Computed properties of CuHg2GaSe3S (Cc)

This crystal was modelled from AgHg2GaSe4 (I-42m; itself a constructed crystal) by replacing 25% of the Se by S in an ordered pattern, then replacing Ag by Cu, then rearranging the Cu and Hg atoms into a pattern of space group Cc.

The geometry is from r2SCAN (VASP, 500 eV cutoff) under symmetry constraints. Single-point runs followed with the hybrid M06-SX (VASP). Values from PBEsol (GPAW) follow a separate relaxation.

Computing times, on virtual CPUs of a shared Intel Xeon server
Method | k-points | One run
r2SCAN (VASP) | 4×4×3 | not given
r2SCAN (GPAW) | 4×4×3 | 20 min on 8 CPUs
PBEsol (GPAW) | 4×4×3 | 2.9 min on 6 CPUs
MS0 (VASP) | 4×4×3 | not given
M06-SX (VASP) | 2×2×2 | not given
HSE06 (VASP) | 2×2×2 | not given
One run is the wall time to compute the 16-atom cell from scratch, at fixed geometry with those k-points, plus any analysis of its bands, orbitals and charges, which differs between methods.

Spin-orbit coupling is left out of the properties listed below, though the crystal holds Hg. The formation energy's elemental references include the S8 molecule. M06-SX is a screened hybrid meta-GGA of the Minnesota family, meant for both molecules and solids.

{"space_group": "Cc (No. 9)", "abc_angstrom": [11.436, 8.348, 8.217], "angles": [90, 90.32, 90], "sites": [["Ga", "4a", 0.2547, 0.2497, 0.0066], ["S", "4a", 0.3763, 0.2715, 0.2318], ["Se", "4a", 0.1169, 0.0278, 0.9992], ["Se", "4a", 0.1343, 0.4882, 0.0001], ["Se", "4a", 0.3811, 0.7256, 0.2697], ["Hg", "4a", 0.2499, 0.2276, 0.4979], ["Cu", "4a", 0.0031, 0.0169, 0.7463], ["Hg", "4a", 0.4836, 0.0068, 0.2484]]}

At 0 K, the machine-learned potential MACE-MPA-0 finds no imaginary vibration at the zone centre. In r2SCAN another ordering, of space group P1, lies 13 meV/atom lower.

Property | Method and value
Band gap (eV) | r2SCAN gives 0.00, M06-SX gives 0.71, PBEsol gives 0.00
Formation energy (eV/atom) | r2SCAN gives −0.405, PBEsol gives −0.349
Volume per atom (Å³) | r2SCAN gives 24.51, PBEsol gives 24.17

It has no band gap in r2SCAN.